Relaxed structures: R-3c Cr2O3(0001) on Fm-3m MgS(100)

3 cells of Cr2O3(0001) on 5 of MgS(100), with [1-210] along [001]; the film is strained by +4.8% and +0.8% in the plane and −1.7% along its normal. The learned potential PET-MAD placed the film on the substrate, for up to three pairs of terminations. DFT then relaxed up to 6 Å on each side of the interface, with the rest of the substrate held and the rest of the film rigid, and the same atoms of each slab alone.

The interface (48 Cr, 35 Mg, 72 O and 35 S atoms), relaxed in r2SCAN+rVV10:
190
Lattice="3.6629 3.6629 0 -10.9889 7.3259 0 0 0 48" pbc="T T F"
S -1.833 1.828 6.922
S -5.496 5.491 6.922
S -1.833 5.491 6.922
S -9.159 9.153 6.922
S -5.496 9.153 6.922
Mg -3.666 3.662 7.106
Mg -0.003 3.662 7.106
Mg 3.66 3.662 7.106
Mg -7.329 7.325 7.106
Mg -3.666 7.325 7.106
Mg -1.832 1.83 9.534
Mg 1.831 1.831 9.534
Mg -5.495 5.494 9.534
Mg -1.832 5.494 9.534
Mg -5.495 9.156 9.534
S -3.664 3.66 9.614
S -0.001 3.66 9.614
S -7.327 7.323 9.614
S -3.664 7.323 9.614
S -7.327 10.986 9.614
Mg 0 0 12.177
S -1.831 1.831 12.177
S 1.831 1.832 12.177
Mg -3.663 3.663 12.177
Mg 0 3.663 12.177
S -5.494 5.494 12.177
S -1.832 5.494 12.177
Mg -7.326 7.326 12.177
Mg -3.663 7.326 12.177
S -5.494 9.157 12.177
S 0 0 14.768
Mg -1.831 1.831 14.768
Mg 1.831 1.831 14.768
S -3.663 3.663 14.768
S 0 3.663 14.768
Mg -5.494 5.494 14.768
Mg -1.832 5.494 14.768
S -7.326 7.326 14.768
S -3.663 7.326 14.768
Mg -5.494 9.157 14.768
Mg 0 0 17.358
S -1.831 1.831 17.358
S 1.831 1.832 17.358
Mg -3.663 3.663 17.358
Mg 0 3.663 17.358
S -5.494 5.494 17.358
S -1.832 5.494 17.358
Mg -7.326 7.326 17.358
Mg -3.663 7.326 17.358
S -5.494 9.157 17.358
S -0.006 0.046 19.903
Mg -1.788 1.769 19.932
S -3.649 3.636 19.942
Mg -5.482 5.522 19.939
Mg -1.849 5.496 19.908
S -7.321 7.326 19.899
S -3.632 7.327 19.883
Mg -5.579 9.243 19.931
S -0.038 3.684 20.04
Mg -9.123 9.175 20.092
Mg -3.658 7.431 22.335
Mg -3.768 3.733 22.423
Mg -7.323 7.29 22.371
Mg 0.114 3.483 22.538
S -5.459 5.536 22.511
S -5.414 9.085 22.471
S -2.003 1.96 22.655
S -1.906 5.536 22.68
S -9.019 9.182 22.719
Mg -6.951 10.146 23.994
Cr -1.767 1.3 24.879
Cr -2.793 5.937 24.897
O -0.064 0.655 25.452
O 0.696 3.648 25.459
O -4.144 4.836 25.497
O -9.145 6.137 25.538
O -6.157 6.8 25.514
O -3.251 7.669 25.466
O -8.055 9.019 25.549
O -2.011 2.976 25.559
O -1.145 5.629 25.602
Cr -7.792 7.271 26.276
Cr -4.912 8.036 26.333
Cr 1.151 2.03 26.36
Cr -3.68 3.236 26.484
Cr -5.695 5.205 26.588
Cr -0.835 4.051 26.694
Cr -7.02 10.164 26.742
O -7.484 5.617 27.596
O -9.373 7.794 27.635
O -0.312 2.36 27.694
O 2.247 3.107 27.696
O -5.212 3.62 27.73
O -2.55 4.335 27.738
O 0.345 5.369 27.724
O -4.556 6.59 27.67
O -6.508 8.418 27.654
Cr -1.664 1.193 28.601
Cr -2.861 6.064 28.592
Cr -7.769 7.278 28.716
Cr 1.169 2.023 28.991
Cr -3.699 3.227 29.005
Cr -4.922 8.067 28.961
O -0.158 0.81 29.906
O -2.029 2.686 29.912
O 0.895 3.734 29.911
O -3.989 4.955 29.911
O -1.379 5.694 29.906
O -8.872 6.176 29.911
O -6.263 6.915 29.906
O -3.25 7.57 29.912
O -8.134 8.791 29.912
Cr -0.824 4.03 30.827
Cr -5.708 5.251 30.827
Cr -6.929 10.135 30.827
Cr -1.657 1.205 31.224
Cr -2.878 6.089 31.224
Cr -7.762 7.31 31.224
O -0.452 2.548 32.14
O 2.56 3.204 32.145
O -5.335 3.769 32.14
O -2.324 4.425 32.145
O 0.286 5.164 32.141
O -7.207 5.646 32.145
O -4.598 6.385 32.141
O -9.482 7.606 32.141
O -6.556 8.653 32.14
Cr 1.213 1.998 33.059
Cr -3.671 3.219 33.059
Cr -4.892 8.103 33.059
Cr -0.846 4.051 33.457
Cr -5.73 5.271 33.457
Cr -6.951 10.155 33.457
O 0.081 0.885 34.376
O -2.193 2.845 34.37
O 0.819 3.5 34.377
O -4.064 4.721 34.377
O -1.14 5.769 34.376
O -6.023 6.989 34.376
O -3.414 7.729 34.37
O -8.298 8.95 34.37
O -5.285 9.605 34.377
Cr -1.638 1.181 35.291
Cr -2.859 6.065 35.291
Cr -7.743 7.286 35.291
Cr 1.192 2.019 35.689
Cr -3.692 3.24 35.689
Cr -4.913 8.124 35.689
O -0.528 2.315 36.605
O 2.397 3.362 36.604
O -2.487 4.583 36.604
O 0.525 5.239 36.61
O -7.371 5.804 36.604
O -4.358 6.46 36.61
O -1.749 7.199 36.605
O -9.242 7.681 36.61
O -6.633 8.42 36.605
Cr -0.817 4.044 37.407
Cr -5.701 5.265 37.407
Cr -6.922 10.149 37.407
Cr -1.677 1.2 38.015
Cr -2.898 6.084 38.015
Cr -7.782 7.305 38.015
O -0.01 0.662 38.838
O 0.652 3.663 38.823
O -4.232 4.883 38.823
O -1.231 5.546 38.838
O -9.116 6.104 38.823
O -6.115 6.767 38.838
O -1.986 2.905 38.857
O -3.207 7.789 38.857
O -8.091 9.01 38.857
Cr 1.202 2.022 39.825
Cr -3.682 3.243 39.825
Cr -4.903 8.127 39.825
Cr -0.838 4.076 40.187
Cr -5.722 5.297 40.187
Cr -6.943 10.181 40.187
O -0.321 2.459 41.042
O 2.378 3.157 41.042
O -5.205 3.68 41.042
O -2.506 4.378 41.042
O 0.308 5.363 41.03
O -7.39 5.599 41.042
O -4.576 6.584 41.03
O -9.46 7.805 41.03
O -6.426 8.564 41.042
Cr -1.632 1.245 41.134
Cr -2.853 6.129 41.134
Cr -7.737 7.35 41.134

The strained slab of R-3c Cr2O3(0001) alone (48 Cr and 72 O atoms), relaxed in r2SCAN+rVV10:
120
Lattice="3.6629 3.6629 0 -10.9889 7.3259 0 0 0 28.8" pbc="T T F"
Cr -1.715 1.23 6.305
Cr -2.936 6.114 6.305
Cr -7.82 7.335 6.305
O -0.016 0.77 6.668
O -2.049 2.962 6.657
O 0.657 3.686 6.656
O -4.227 4.907 6.656
O -1.237 5.654 6.668
O -9.111 6.128 6.656
O -6.121 6.875 6.668
O -3.27 7.846 6.657
O -8.154 9.067 6.657
Cr 1.148 2.05 7.602
Cr -3.736 3.271 7.602
Cr -4.957 8.154 7.602
Cr -0.884 4.086 7.848
Cr -5.768 5.307 7.848
Cr -6.989 10.191 7.848
O 0.298 5.415 8.846
O -4.585 6.636 8.846
O -9.469 7.857 8.846
O -0.358 2.441 8.861
O 2.28 3.157 8.851
O -5.242 3.662 8.861
O -2.604 4.378 8.851
O -7.488 5.599 8.851
O -6.463 8.546 8.861
Cr -1.686 1.23 9.758
Cr -2.907 6.114 9.758
Cr -7.791 7.335 9.758
Cr 1.152 2.048 10.155
Cr -3.732 3.269 10.155
Cr -4.953 8.153 10.155
O -0.187 0.863 11.05
O -1.408 5.747 11.05
O -6.292 6.967 11.05
O -2.059 2.739 11.056
O 0.866 3.786 11.055
O -4.018 5.007 11.055
O -8.902 6.228 11.055
O -3.28 7.623 11.056
O -8.164 8.844 11.056
Cr -0.853 4.082 11.971
Cr -5.737 5.303 11.971
Cr -6.958 10.187 11.971
Cr -1.686 1.257 12.368
Cr -2.907 6.141 12.368
Cr -7.791 7.362 12.368
O -0.481 2.601 13.284
O 2.531 3.256 13.289
O -5.365 3.822 13.284
O -2.353 4.477 13.289
O 0.257 5.217 13.285
O -7.237 5.698 13.289
O -4.627 6.438 13.285
O -9.511 7.659 13.285
O -6.586 8.706 13.284
Cr 1.184 2.051 14.203
Cr -3.7 3.272 14.203
Cr -4.921 8.156 14.203
Cr -0.875 4.103 14.601
Cr -5.759 5.324 14.601
Cr -6.98 10.208 14.601
O 0.052 0.937 15.52
O -2.222 2.897 15.514
O 0.79 3.553 15.521
O -4.094 4.774 15.521
O -1.169 5.821 15.52
O -8.977 5.995 15.521
O -6.053 7.042 15.52
O -3.443 7.781 15.514
O -8.327 9.002 15.514
Cr -1.667 1.234 16.435
Cr -2.888 6.117 16.435
Cr -7.772 7.338 16.435
Cr 1.163 2.071 16.833
Cr -3.721 3.292 16.833
Cr -4.942 8.176 16.833
O -0.557 2.368 17.749
O 2.368 3.415 17.748
O -2.516 4.636 17.748
O -7.4 5.857 17.748
O -1.778 7.252 17.749
O -6.662 8.473 17.749
O 0.496 5.291 17.754
O -4.388 6.512 17.754
O -9.272 7.733 17.754
Cr -0.846 4.096 18.551
Cr -5.73 5.317 18.551
Cr -6.951 10.201 18.551
Cr -1.706 1.253 19.159
Cr -2.927 6.137 19.159
Cr -7.811 7.358 19.159
O -0.04 0.715 19.982
O -2.015 2.958 20.001
O 0.622 3.715 19.967
O -4.261 4.936 19.967
O -1.26 5.599 19.982
O -9.145 6.157 19.967
O -6.144 6.82 19.982
O -3.236 7.842 20.001
O -8.12 9.063 20.001
Cr 1.173 2.074 20.969
Cr -3.711 3.295 20.969
Cr -4.932 8.179 20.969
Cr -0.867 4.129 21.331
Cr -5.751 5.35 21.331
Cr -6.972 10.234 21.331
O -0.351 2.512 22.186
O 2.349 3.21 22.186
O -5.235 3.733 22.186
O -2.535 4.431 22.186
O 0.278 5.415 22.174
O -7.419 5.652 22.186
O -4.605 6.636 22.174
O -9.49 7.857 22.174
O -6.456 8.617 22.186
Cr -1.661 1.298 22.278
Cr -2.882 6.182 22.278
Cr -7.766 7.403 22.278
